Relaxed structures from a DFT study of As on Ga's site at the Ga core of the 90° Shockley partial in GaAs (F-43m)

They can include metastable forms and reference structures, such as a clean host or a free molecule. Learned potentials proposed many of the starting structures, and made any amorphous part.

Carriers that the clean core traps (288 As and 288 Ga atoms, charge -2), relaxed in r2SCAN:
576
Lattice="19.6274 -19.6999 0.0151 21.968 19.6999 -0.0305 0 0 16.0337" pbc="T T T"
Ga 22.719 -15.994 0.01
As 22.622 -13.536 0.009
Ga 17.994 -12.713 0.011
As 10.973 -10.264 0.017
As 17.964 -10.253 0.01
As 24.878 -10.231 0.005
Ga 20.284 -9.436 0.01
As 20.316 -6.98 0.014
As 27.201 -6.983 0.007
Ga 22.632 -6.154 0.011
Ga 29.503 -6.185 0.019
Ga 8.594 -6.116 0.015
Ga 15.698 -6.143 0.004
As 8.502 -3.659 0.016
As 15.825 -3.687 0.001
As 22.742 -3.702 0.018
As 29.543 -3.743 0.01
Ga 3.812 -2.865 0.011
Ga 18.186 -2.873 0.009
Ga 25.055 -2.863 0.006
As 18.52 -0.429 0.009
As 25.311 -0.421 0.032
Ga 1.118 0.417 0.019
Ga 20.842 0.416 -0.001
As 28.127 2.816 0.01
As 35.439 2.821 -0.009
As 21.14 2.865 0.007
As 14.357 3 -0.004
Ga 16.642 3.746 0.006
Ga 23.477 3.696 0.007
Ga 37.744 3.706 -0.019
As 30.589 6.07 0.014
As 16.712 6.181 0.006
As 23.583 6.156 0.004
Ga 32.921 6.939 -0.011
Ga 19.006 6.987 0.001
Ga 25.914 6.973 0.007
As 12.132 9.417 -0.015
As 19.025 9.434 -0.002
As 25.946 9.437 -0.002
Ga 14.431 10.209 0.018
Ga 21.322 10.262 -0.008
Ga 28.273 10.257 0.004
As 14.405 12.644 0.048
As 21.282 12.717 -0.018
As 28.246 12.723 -0.011
Ga 16.687 13.469 -0.019
Ga 23.584 13.543 -0.017
Ga 18.853 16.797 -0.027
As 3.457 -0.414 0.078
Ga 7.908 0.4 0.058
Ga 30.539 3.562 0.053
Ga 31.847 -3.012 0.155
Ga 13.883 0.618 0.276
As 32.359 -0.62 0.585
Ga 11.639 0.611 1.308
As 34.67 -0.602 1.714
Ga 12.175 -6.052 1.944
As 12.237 -3.569 1.855
As 28.689 -0.453 1.945
As 10.966 2.934 1.899
Ga 8.703 7.018 1.949
As 16.981 -16.818 2.004
Ga 19.282 -15.985 2.013
As 19.168 -13.533 2.012
As 26.045 -13.502 1.991
Ga 14.459 -12.753 2.011
Ga 21.473 -12.713 2.012
As 14.459 -10.268 2.008
As 21.438 -10.259 2.011
As 28.306 -10.252 1.992
Ga 30.617 -9.5 2.002
Ga 9.813 -9.394 2.024
Ga 16.794 -9.438 2.016
Ga 23.74 -9.427 2.012
As 30.605 -7.077 2.005
As 16.833 -6.97 2.024
As 23.767 -6.978 2.013
As 9.826 -6.9 2.014
Ga 19.17 -6.157 2.02
Ga 26.074 -6.162 2.008
As 5.027 -3.669 2.023
As 19.29 -3.698 2.031
As 26.158 -3.712 2.007
Ga 35.097 -3.009 1.977
Ga 21.626 -2.863 2.022
Ga 28.465 -2.91 2.011
Ga 14.681 -2.811 1.985
As 21.887 -0.412 2.04
Ga 17.493 0.405 2.043
Ga 24.215 0.431 2.016
Ga 39.298 0.43 1.97
As 4.237 2.874 1.999
As 17.715 2.862 2.011
As 24.616 2.873 2.018
Ga 34.135 3.556 1.989
Ga 20.02 3.691 2.015
Ga 26.997 3.675 2.013
Ga 6.49 3.758 1.962
Ga 13.21 3.821 1.973
As 20.129 6.149 2.007
As 27.077 6.146 2.015
As 34.09 6.064 1.986
As 13.269 6.239 2.003
Ga 29.432 6.93 2.024
Ga 15.576 6.981 2.01
Ga 22.439 6.982 2.007
As 15.584 9.415 2.016
As 22.473 9.442 2
As 29.461 9.424 2.006
Ga 17.873 10.238 2.003
Ga 24.787 10.271 2
As 17.835 12.684 1.994
As 24.762 12.732 1.991
Ga 20.119 13.521 1.988
Ga 27.08 13.569 1.996
As 20.014 15.972 1.973
Ga 22.29 16.815 1.975
As 21.98 19.272 1.984
Ga 32.891 -6.292 2.09
Ga 7.346 -2.79 2.063
As 15.202 -0.401 2.067
Ga 4.653 0.426 2.066
As 31.686 2.748 2.101
As 32.851 -3.865 2.18
As 7.035 -0.336 2.205
Ga 30.966 0.367 2.334
As 11.751 -0.361 3.637
Ga 35.711 0.401 3.824
Ga 11.189 -2.75 3.916
As 38.1 -0.43 3.902
Ga 27.64 0.386 3.945
Ga 9.855 3.806 3.928
As 9.845 6.237 3.946
As 20.438 -16.823 4.016
Ga 22.729 -15.993 4.022
As 15.671 -13.546 4.01
As 22.617 -13.542 4.016
Ga 17.993 -12.72 4.013
Ga 24.908 -12.717 4.011
As 10.977 -10.267 4.022
As 17.968 -10.261 4.015
As 24.865 -10.272 4.013
Ga 27.16 -9.471 4.003
Ga 13.298 -9.392 4.004
Ga 20.288 -9.44 4.015
As 20.325 -6.984 4.018
As 27.156 -7.04 4.011
As 13.318 -6.902 3.985
Ga 29.467 -6.326 4.009
Ga 22.64 -6.152 4.016
Ga 15.675 -6.112 4.027
Ga 8.672 -6.002 4.025
As 29.449 -3.916 3.997
As 36.237 -3.763 3.997
As 22.756 -3.698 4.019
As 15.769 -3.646 4.04
As 8.699 -3.493 4.031
Ga 3.788 -2.877 4.016
Ga 18.151 -2.854 4.035
Ga 25.073 -2.872 4.012
As 3.451 -0.421 4.019
As 25.325 -0.419 4.012
Ga 1.135 0.422 3.997
As 28.137 2.822 4.037
As 35.412 2.847 3.973
As 14.282 2.869 3.963
As 21.144 2.87 4.024
As 7.571 3.001 3.992
Ga 16.581 3.675 4.009
Ga 23.479 3.706 4.018
Ga 37.744 3.693 3.968
As 16.684 6.129 4.01
As 23.592 6.168 4.014
Ga 32.932 6.935 3.999
Ga 12.137 7.021 4.006
Ga 18.983 6.956 4.01
Ga 25.924 6.993 4.012
As 12.129 9.446 4.01
As 19.014 9.409 4.003
As 25.967 9.463 4.005
Ga 14.441 10.194 4.026
Ga 21.311 10.247 4.004
Ga 28.301 10.299 4.002
As 21.275 12.702 3.993
As 28.306 12.785 3.994
Ga 16.688 13.488 4
Ga 23.575 13.531 3.993
As 23.462 15.986 3.981
Ga 18.853 16.818 3.963
As 18.484 -0.409 4.105
Ga 14.049 0.395 4.055
Ga 20.822 0.42 4.07
Ga 30.563 3.592 4.104
As 30.59 6.087 4.056
As 14.425 12.62 4.05
Ga 31.667 -3.047 4.185
Ga 8.071 0.613 4.292
As 31.142 -0.643 4.669
Ga 10.308 0.603 5.332
As 28.882 -0.614 5.796
As 34.809 -0.473 5.877
Ga 39.252 0.416 5.924
As 10.938 2.926 5.91
As 16.956 -16.826 6.008
Ga 19.266 -15.998 6.017
As 19.158 -13.541 6.021
As 26.043 -13.5 6.029
Ga 14.502 -12.707 6.015
Ga 21.466 -12.721 6.022
As 21.431 -10.265 6.022
As 28.309 -10.254 6.007
As 14.482 -10.237 6.005
Ga 30.612 -9.476 6.032
Ga 9.815 -9.395 6.026
Ga 16.813 -9.425 6.018
Ga 23.734 -9.437 6.016
As 16.853 -6.965 6.015
As 23.759 -6.988 6.022
As 30.603 -7.049 6.037
As 9.825 -6.902 6.027
Ga 19.188 -6.152 6.022
Ga 26.067 -6.191 6.021
Ga 12.171 -6.054 6.009
As 5.002 -3.7 6.012
As 19.317 -3.698 6.023
As 26.134 -3.746 6.025
As 12.224 -3.566 6.009
Ga 28.441 -3.016 5.994
Ga 21.657 -2.864 6.029
Ga 35.079 -2.937 5.982
Ga 7.306 -2.81 6.014
As 21.978 -0.416 6.044
Ga 24.304 0.432 6.039
As 4.232 2.879 6.015
As 17.69 2.861 6.024
As 24.618 2.881 6.027
Ga 13.229 3.716 5.976
Ga 20.01 3.685 6.023
Ga 26.982 3.69 6.018
Ga 34.226 3.674 6.017
Ga 6.496 3.76 6.022
As 20.121 6.145 6.018
As 34.151 6.144 6.001
As 13.255 6.165 5.996
As 27.076 6.157 6.019
Ga 15.557 6.95 6.013
Ga 8.708 7.009 5.968
Ga 22.434 6.975 6.016
Ga 29.42 6.969 6.034
As 15.58 9.387 6.021
As 22.469 9.434 6.009
As 29.454 9.449 6.014
Ga 17.87 10.221 6.004
Ga 24.784 10.258 6.008
As 17.841 12.666 5.992
As 24.752 12.717 5.998
Ga 20.118 13.528 5.992
Ga 27.067 13.546 5.993
As 20.013 15.985 5.972
Ga 22.291 16.826 5.981
As 21.982 19.286 5.964
Ga 32.903 -6.293 6.062
As 32.871 -3.865 6.11
Ga 14.634 -2.782 6.067
As 6.752 -0.4 6.096
Ga 4.473 0.416 6.056
Ga 17.305 0.417 6.098
As 31.903 2.809 6.109
As 14.914 -0.331 6.212
Ga 32.552 0.409 6.339
As 10.197 -0.386 7.641
Ga 10.812 -2.774 7.916
Ga 35.914 0.367 7.882
Ga 9.869 3.776 7.93
As 20.428 -16.825 8.025
Ga 22.718 -15.994 8.028
As 15.676 -13.535 8.023
As 22.622 -13.536 8.027
Ga 17.996 -12.711 8.028
Ga 24.904 -12.673 8.021
As 10.98 -10.252 8.033
As 17.969 -10.25 8.027
As 24.879 -10.23 8.022
Ga 13.312 -9.416 8.014
Ga 20.29 -9.431 8.028
Ga 27.183 -9.425 8.012
As 20.328 -6.973 8.031
As 27.204 -6.981 8.027
As 13.354 -6.942 7.992
Ga 29.512 -6.191 8.041
Ga 8.594 -6.116 8.033
Ga 15.703 -6.139 8.022
Ga 22.648 -6.146 8.032
As 36.239 -3.794 7.968
As 8.501 -3.659 8.034
As 15.831 -3.683 8.02
As 22.776 -3.688 8.036
As 29.562 -3.741 8.039
Ga 3.811 -2.865 8.028
Ga 18.194 -2.868 8.032
Ga 25.105 -2.86 8.039
As 18.535 -0.424 8.035
As 25.515 -0.418 7.976
As 38.226 -0.438 7.958
Ga 1.11 0.416 8.036
Ga 20.864 0.416 8.034
Ga 27.921 0.402 7.985
As 35.439 2.816 8.004
As 7.627 2.882 8.002
As 21.144 2.868 8.029
As 28.19 2.853 7.997
As 14.355 3.001 8.015
Ga 23.481 3.699 8.033
Ga 37.745 3.702 7.996
Ga 16.638 3.751 8.026
As 30.601 6.108 8.028
As 9.838 6.209 7.967
As 16.709 6.185 8.025
As 23.585 6.158 8.024
Ga 12.136 6.988 7.998
Ga 19.003 6.992 8.02
Ga 25.917 6.969 8.028
Ga 32.938 6.955 8.007
As 12.13 9.418 8.01
As 19.022 9.438 8.016
As 25.947 9.434 8.017
Ga 14.437 10.187 8.023
Ga 21.32 10.265 8.011
Ga 28.273 10.258 8.023
As 14.417 12.613 8.041
As 21.281 12.719 8.001
As 28.246 12.724 8.007
Ga 16.689 13.466 7.989
Ga 23.582 13.545 8.001
As 23.475 16 7.989
Ga 18.855 16.799 7.977
As 3.452 -0.414 8.095
Ga 7.908 0.4 8.077
Ga 30.594 3.62 8.069
Ga 31.879 -3.026 8.166
Ga 13.876 0.621 8.297
As 32.441 -0.636 8.569
Ga 11.636 0.613 9.328
As 34.704 -0.623 9.755
As 12.238 -3.567 9.871
As 10.964 2.935 9.918
As 16.976 -16.82 10.022
Ga 19.278 -15.986 10.03
As 19.168 -13.532 10.029
As 26.044 -13.5 10.009
Ga 14.468 -12.744 10.029
Ga 21.474 -12.71 10.029
As 14.467 -10.26 10.025
As 21.443 -10.254 10.029
As 28.304 -10.249 10.013
Ga 30.61 -9.487 10.026
Ga 9.816 -9.392 10.043
Ga 16.801 -9.431 10.033
Ga 23.746 -9.42 10.031
As 30.599 -7.063 10.041
As 16.843 -6.963 10.041
As 23.781 -6.969 10.033
As 9.827 -6.898 10.031
Ga 12.176 -6.05 9.961
Ga 19.182 -6.149 10.038
Ga 26.089 -6.146 10.033
As 5.025 -3.669 10.041
As 19.314 -3.69 10.046
As 26.204 -3.693 10.042
Ga 35.123 -3.032 9.988
Ga 21.658 -2.855 10.04
Ga 14.681 -2.809 10.002
As 21.994 -0.409 10.032
As 28.854 -0.441 10.049
Ga 24.374 0.414 10.015
Ga 39.275 0.424 9.983
As 4.236 2.875 10.017
As 17.715 2.866 10.029
As 24.649 2.868 10.025
Ga 34.149 3.574 10.007
Ga 20.02 3.696 10.033
Ga 27.031 3.652 10.046
Ga 6.489 3.759 9.98
Ga 13.208 3.823 9.992
As 27.093 6.13 10.025
As 34.105 6.078 10.003
As 13.268 6.241 10.022
As 20.128 6.153 10.024
Ga 29.44 6.935 10.05
Ga 8.701 7.021 9.967
Ga 15.574 6.985 10.03
Ga 22.438 6.983 10.027
As 15.58 9.417 10.036
As 22.472 9.443 10.018
As 29.463 9.427 10.025
Ga 17.869 10.242 10.02
Ga 24.787 10.27 10.018
As 17.83 12.688 10.01
As 24.76 12.732 10.009
Ga 20.114 13.525 10.005
Ga 27.078 13.569 10.015
As 20.006 15.976 9.988
Ga 22.283 16.817 9.991
As 21.964 19.274 9.997
Ga 32.906 -6.34 10.079
As 32.903 -3.938 10.146
Ga 28.526 -2.892 10.067
Ga 7.344 -2.79 10.081
As 15.202 -0.399 10.082
Ga 4.649 0.426 10.083
Ga 17.492 0.409 10.058
As 31.72 2.797 10.104
As 7.033 -0.336 10.222
Ga 31.184 0.394 10.342
As 11.749 -0.361 11.654
Ga 11.188 -2.75 11.932
As 38.096 -0.431 11.931
Ga 35.702 0.394 11.872
Ga 9.854 3.808 11.946
As 20.437 -16.822 12.033
Ga 22.728 -15.99 12.038
As 15.672 -13.548 12.028
As 22.62 -13.538 12.034
Ga 17.993 -12.72 12.032
Ga 24.91 -12.709 12.029
As 10.98 -10.265 12.04
As 17.971 -10.259 12.032
As 24.872 -10.261 12.032
Ga 13.301 -9.39 12.021
Ga 20.291 -9.437 12.033
Ga 27.167 -9.448 12.022
As 20.334 -6.98 12.035
As 27.173 -7.014 12.037
As 13.321 -6.899 12.001
Ga 29.471 -6.24 12.042
Ga 15.678 -6.11 12.041
Ga 22.65 -6.143 12.037
Ga 8.672 -6.003 12.042
As 36.237 -3.768 12.026
As 22.781 -3.691 12.038
As 8.698 -3.494 12.047
Ga 3.784 -2.876 12.032
Ga 18.158 -2.851 12.043
As 3.445 -0.421 12.034
As 25.431 -0.416 12.045
Ga 1.126 0.421 12.011
As 35.404 2.844 11.998
As 14.282 2.87 11.979
As 21.155 2.868 12.03
As 7.571 3.002 12.009
Ga 16.579 3.681 12.025
Ga 23.495 3.694 12.031
Ga 37.736 3.688 11.99
As 16.681 6.135 12.031
As 9.844 6.239 11.963
As 23.598 6.159 12.024
Ga 32.936 6.938 12.018
Ga 12.135 7.025 12.023
Ga 18.981 6.96 12.027
Ga 25.931 6.982 12.024
As 12.128 9.45 12.028
As 19.01 9.413 12.02
As 25.97 9.455 12.017
Ga 14.44 10.199 12.05
Ga 21.308 10.249 12.02
Ga 28.302 10.296 12.022
As 21.271 12.705 12.01
As 28.306 12.783 12.012
Ga 16.683 13.486 12.02
Ga 23.571 13.532 12.009
As 23.456 15.987 11.998
Ga 18.85 16.818 11.985
As 29.52 -3.827 12.069
As 15.774 -3.644 12.052
Ga 31.803 -3.024 12.122
Ga 25.105 -2.857 12.051
As 18.51 -0.408 12.1
Ga 27.801 0.343 12.14
Ga 14.048 0.396 12.069
Ga 20.86 0.415 12.05
As 28.163 2.814 12.069
Ga 30.571 3.587 12.127
As 30.599 6.085 12.075
As 14.419 12.622 12.075
Ga 8.071 0.613 12.308
As 31.463 -0.684 12.436
Ga 10.307 0.604 13.348
Ga 39.255 0.414 13.948
As 10.938 2.927 13.926
As 16.954 -16.828 14.029
Ga 19.264 -15.998 14.035
As 19.159 -13.54 14.039
As 26.044 -13.497 14.046
Ga 14.496 -12.713 14.032
Ga 21.467 -12.718 14.039
As 21.435 -10.261 14.04
As 14.479 -10.241 14.021
As 28.31 -10.249 14.023
Ga 30.61 -9.461 14.045
Ga 9.814 -9.398 14.043
Ga 16.81 -9.428 14.033
Ga 23.738 -9.426 14.033
As 16.85 -6.968 14.03
As 23.769 -6.977 14.042
As 9.825 -6.904 14.044
Ga 19.185 -6.154 14.036
Ga 26.075 -6.153 14.041
Ga 12.171 -6.054 14.025
As 5 -3.7 14.027
As 19.312 -3.7 14.033
As 12.225 -3.566 14.024
Ga 21.65 -2.867 14.036
Ga 35.086 -2.935 14.019
Ga 7.305 -2.811 14.03
Ga 28.465 -2.822 14.037
As 34.854 -0.475 13.952
As 21.965 -0.42 14.041
Ga 24.289 0.421 14.031
As 4.232 2.88 14.03
As 17.694 2.86 14.035
As 24.625 2.872 14.041
Ga 13.23 3.716 13.992
Ga 20.014 3.681 14.03
Ga 26.993 3.689 14.047
Ga 34.204 3.662 14.04
Ga 6.496 3.762 14.038
As 20.124 6.142 14.03
As 34.145 6.135 14.02
As 13.256 6.165 14.01
As 27.075 6.156 14.036
Ga 8.708 7.014 13.984
Ga 15.556 6.958 14.035
Ga 22.438 6.97 14.027
As 15.575 9.398 14.05
As 22.47 9.431 14.022
As 29.456 9.443 14.033
Ga 17.868 10.223 14.024
Ga 24.785 10.255 14.02
As 17.837 12.668 14.015
As 24.751 12.715 14.011
Ga 20.114 13.529 14.012
Ga 27.066 13.545 14.009
As 20.008 15.986 13.996
Ga 22.288 16.826 14.001
As 21.985 19.286 13.986
As 30.603 -7.036 14.052
Ga 32.901 -6.271 14.091
As 32.873 -3.849 14.137
As 26.181 -3.712 14.057
Ga 14.636 -2.782 14.079
As 28.994 -0.46 14.095
As 6.751 -0.4 14.111
Ga 4.472 0.416 14.07
Ga 17.315 0.416 14.097
As 31.888 2.777 14.131
Ga 29.422 6.959 14.054
As 14.921 -0.332 14.22
Ga 32.56 0.373 14.281
As 10.198 -0.386 15.656
Ga 10.813 -2.774 15.931
Ga 27.654 0.358 15.917
Ga 35.95 0.387 15.917
Ga 9.87 3.776 15.946
As 20.43 -16.825 16.041
As 15.674 -13.534 16.04
Ga 24.904 -12.673 16.037
Ga 13.305 -9.424 16.029
Ga 27.181 -9.425 16.027
As 13.349 -6.948 16.008
As 36.234 -3.793 16.006
As 38.246 -0.439 15.994
As 7.627 2.882 16.018
As 9.84 6.21 15.982
Ga 12.138 6.988 16.011
As 23.478 15.998 16.005
